Relaxed structures: R-3m NaRhO2(0001) on R-3c IrF3(01-12)

6 cells of NaRhO2(0001) on 2 of IrF3(01-12), with [1-100] along [01-1-1]; the film is strained by +4.8% and −0.9% in the plane and −1.7% along its normal. The learned potential PET-MAD placed the film on the substrate, for up to three pairs of terminations. DFT then relaxed up to 6 Å on each side of the interface, with the rest of the substrate held and the rest of the film rigid, and the same atoms of each slab alone.

The interface (72 F, 24 Ir, 24 Na, 48 O and 24 Rh atoms), relaxed in r2SCAN+rVV10:
192
Lattice="0 5.3411 0 -9.7763 0 0 0 0 56" pbc="T T F"
F -5.815 2.572 6.844
F -0.927 2.572 6.844
F -9.07 0.537 7.835
F -4.182 0.537 7.835
F -8.251 3.2 7.857
F -3.363 3.2 7.857
Ir -4.982 2.254 8.534
Ir -0.093 2.254 8.534
Ir -7.441 4.909 8.531
Ir -2.553 4.909 8.531
F -6.625 1.306 9.163
F -1.737 1.306 9.163
F -5.761 3.982 9.166
F -0.873 3.982 9.166
F -8.951 1.972 10.348
F -4.062 1.972 10.348
F -8.204 4.66 10.347
F -3.316 4.66 10.347
F -5.678 0.012 11.506
F -0.79 0.012 11.506
F -6.536 2.683 11.51
F -1.647 2.683 11.51
Ir -7.327 4.412 12.149
Ir -2.439 4.412 12.149
Ir -4.888 1.739 12.154
Ir 0 1.739 12.154
F -8.122 0.795 12.796
F -3.234 0.795 12.796
F -8.987 3.466 12.796
F -4.099 3.466 12.796
F -5.753 1.518 13.957
F -0.865 1.518 13.957
F -6.467 4.189 13.957
F -1.579 4.189 13.957
F -8.122 2.24 15.117
F -3.234 2.24 15.117
F -8.987 4.911 15.117
F -4.099 4.911 15.117
Ir -4.888 1.301 15.754
Ir 0 1.301 15.754
Ir -7.332 3.972 15.754
Ir -2.444 3.972 15.754
F -6.543 0.362 16.39
F -1.655 0.362 16.39
F -5.678 3.032 16.39
F -0.789 3.032 16.39
F -8.911 1.084 17.551
F -4.023 1.084 17.551
F -8.197 3.755 17.551
F -3.309 3.755 17.551
F -6.543 1.807 18.712
F -1.655 1.807 18.712
F -5.678 4.477 18.712
F -0.789 4.477 18.712
Ir -4.888 0.867 19.348
Ir 0 0.867 19.348
Ir -7.332 3.538 19.348
Ir -2.444 3.538 19.348
F -8.987 2.599 19.984
F -4.099 2.599 19.984
F -8.122 5.269 19.984
F -3.234 5.269 19.984
F -5.753 0.651 21.145
F -0.865 0.651 21.145
F -6.467 3.321 21.145
F -1.579 3.321 21.145
F -8.122 1.373 22.306
F -3.234 1.373 22.306
F -8.987 4.044 22.306
F -4.099 4.044 22.306
Ir -9.772 0.429 22.948
Ir -4.884 0.431 22.947
Ir -2.443 3.1 22.942
Ir -7.326 3.1 22.958
F -5.679 2.154 23.598
F -0.786 2.161 23.578
F -6.521 4.824 23.598
F -1.645 4.829 23.572
F -8.911 0.219 24.717
F -4.033 0.233 24.701
F -3.306 2.886 24.735
F -8.146 2.893 24.786
F -1.631 0.833 25.859
F -0.801 3.504 25.874
F -6.524 0.826 25.957
F -5.678 3.469 25.97
Ir -2.43 2.547 26.524
Ir -7.314 2.535 26.62
Ir -0.032 5.207 26.604
Ir -4.893 5.188 26.653
F -8.95 1.56 27.349
F -4.042 1.581 27.287
F -3.261 4.208 27.326
F -8.192 4.221 27.402
F -1.698 2.235 28.325
F -6.626 2.164 28.433
Na -6.943 0.042 29.198
Na -9.654 2.237 29.449
Na -3.618 2.208 29.449
O -8.241 1.206 31.023
O -0.094 3.884 31.048
O -4.989 1.214 31.054
O -1.729 1.227 31.051
O -6.612 3.921 31.069
O -3.363 3.88 31.062
Rh -3.355 0.346 31.971
Rh -0.101 0.346 31.966
Rh -6.61 0.362 32.005
Rh -8.235 3.03 31.974
Rh -4.994 3.032 31.984
Rh -1.728 3.024 31.977
O -6.619 2.176 32.983
O -3.359 2.154 32.964
O -0.09 2.153 32.957
O -8.25 4.832 32.972
O -4.979 4.837 32.983
O -1.725 4.833 32.968
Na -8.246 1.282 34.473
Na -4.984 1.284 34.477
Na -1.725 1.278 34.47
Na -3.354 3.949 34.474
Na -0.097 3.948 34.47
Na -6.616 3.953 34.48
O -6.614 0.401 35.976
O -3.356 0.401 35.976
O -0.097 0.401 35.976
O -8.244 3.071 35.976
O -4.985 3.071 35.976
O -1.726 3.071 35.976
Rh -6.614 2.206 36.971
Rh -3.355 2.206 36.971
Rh -0.096 2.206 36.971
Rh -8.243 4.877 36.971
Rh -4.984 4.877 36.971
Rh -1.726 4.877 36.971
O -8.243 1.34 37.965
O -4.984 1.34 37.965
O -1.726 1.34 37.965
O -6.614 4.01 37.965
O -3.355 4.01 37.965
O -0.096 4.01 37.965
Na -6.614 0.425 39.455
Na -3.355 0.425 39.455
Na -0.097 0.425 39.455
Na -8.243 3.096 39.455
Na -4.985 3.096 39.455
Na -1.726 3.096 39.455
O -6.614 2.181 40.944
O -3.356 2.181 40.944
O -0.097 2.181 40.944
O -8.244 4.852 40.944
O -4.985 4.852 40.944
O -1.726 4.852 40.944
Rh -8.243 1.316 41.939
Rh -4.984 1.316 41.939
Rh -1.726 1.316 41.939
Rh -6.614 3.986 41.939
Rh -3.355 3.986 41.939
Rh -0.096 3.986 41.939
O -6.614 0.45 42.933
O -3.355 0.45 42.933
O -0.096 0.45 42.933
O -8.243 3.12 42.933
O -4.984 3.12 42.933
O -1.726 3.12 42.933
Na -6.61 2.238 44.405
Na -3.351 2.238 44.405
Na -0.092 2.238 44.405
Na -8.241 4.909 44.409
Na -4.982 4.909 44.409
Na -1.724 4.909 44.409
O -8.244 1.37 45.878
O -4.985 1.37 45.878
O -1.726 1.37 45.878
O -6.616 4.01 45.885
O -3.357 4.01 45.885
O -0.098 4.01 45.885
Rh -6.614 0.484 46.862
Rh -3.355 0.484 46.862
Rh -0.096 0.484 46.862
Rh -8.243 3.176 46.902
Rh -4.984 3.176 46.902
Rh -1.726 3.176 46.902
O -6.614 2.294 47.904
O -3.355 2.294 47.904
O -0.096 2.294 47.904
O -8.243 4.982 47.854
O -4.984 4.982 47.854
O -1.725 4.982 47.854
Na -8.24 1.415 49.159
Na -4.981 1.415 49.159
Na -1.722 1.415 49.159

The strained slab of R-3m NaRhO2(0001) alone (24 Na, 48 O and 24 Rh atoms), relaxed in r2SCAN+rVV10:
96
Lattice="0 5.3411 0 -9.7763 0 0 0 0 33.6" pbc="T T F"
Na -6.614 2.07 7.095
Na -3.355 2.07 7.095
Na -0.096 2.07 7.095
O -8.243 1.203 8.326
O -4.984 1.202 8.326
O -1.726 1.203 8.326
O -6.614 3.865 8.36
O -3.355 3.865 8.36
O -0.096 3.864 8.361
Rh -6.614 0.323 9.319
Rh -3.355 0.323 9.319
Rh -0.096 0.323 9.319
Rh -8.243 3.015 9.342
Rh -4.985 3.015 9.342
Rh -1.726 3.015 9.342
O -6.614 2.134 10.328
O -3.355 2.134 10.328
O -0.096 2.135 10.328
O -8.243 4.822 10.323
O -4.985 4.822 10.323
O -1.726 4.822 10.323
Na -8.243 1.266 11.821
Na -4.985 1.267 11.821
Na -1.726 1.267 11.821
Na -6.614 3.933 11.824
Na -3.355 3.933 11.824
Na -0.097 3.933 11.824
O -6.614 0.386 13.32
O -3.356 0.386 13.32
O -0.097 0.386 13.32
O -8.244 3.057 13.32
O -4.985 3.057 13.32
O -1.726 3.057 13.32
Rh -6.614 2.192 14.314
Rh -3.355 2.192 14.314
Rh -0.097 2.192 14.314
Rh -8.243 4.862 14.314
Rh -4.985 4.862 14.314
Rh -1.726 4.862 14.314
O -8.243 1.325 15.309
O -4.985 1.325 15.309
O -1.726 1.325 15.309
O -6.614 3.996 15.309
O -3.355 3.996 15.309
O -0.096 3.996 15.309
Na -6.614 0.411 16.798
Na -3.355 0.411 16.798
Na -0.097 0.411 16.798
Na -8.244 3.081 16.798
Na -4.985 3.081 16.798
Na -1.726 3.081 16.798
O -6.614 2.167 18.288
O -3.356 2.167 18.288
O -0.097 2.167 18.288
O -8.244 4.837 18.288
O -4.985 4.837 18.288
O -1.726 4.837 18.288
Rh -8.243 1.301 19.282
Rh -4.985 1.301 19.282
Rh -1.726 1.301 19.282
Rh -6.614 3.972 19.282
Rh -3.355 3.972 19.282
Rh -0.097 3.972 19.282
O -6.614 0.435 20.277
O -3.355 0.435 20.277
O -0.096 0.435 20.277
O -8.243 3.106 20.277
O -4.985 3.106 20.277
O -1.726 3.106 20.277
Na -6.61 2.224 21.749
Na -3.351 2.224 21.749
Na -0.093 2.224 21.749
Na -8.241 4.895 21.752
Na -4.982 4.895 21.752
Na -1.724 4.895 21.752
O -8.244 1.356 23.222
O -4.985 1.356 23.222
O -1.726 1.356 23.222
O -6.616 3.996 23.229
O -3.357 3.996 23.229
O -0.098 3.996 23.229
Rh -6.614 0.47 24.206
Rh -3.355 0.47 24.206
Rh -0.097 0.47 24.206
Rh -8.243 3.162 24.246
Rh -4.985 3.162 24.246
Rh -1.726 3.162 24.246
O -6.614 2.28 25.248
O -3.355 2.28 25.248
O -0.096 2.28 25.248
O -8.243 4.968 25.198
O -4.984 4.968 25.198
O -1.726 4.968 25.198
Na -8.24 1.4 26.503
Na -4.981 1.4 26.503
Na -1.722 1.4 26.503
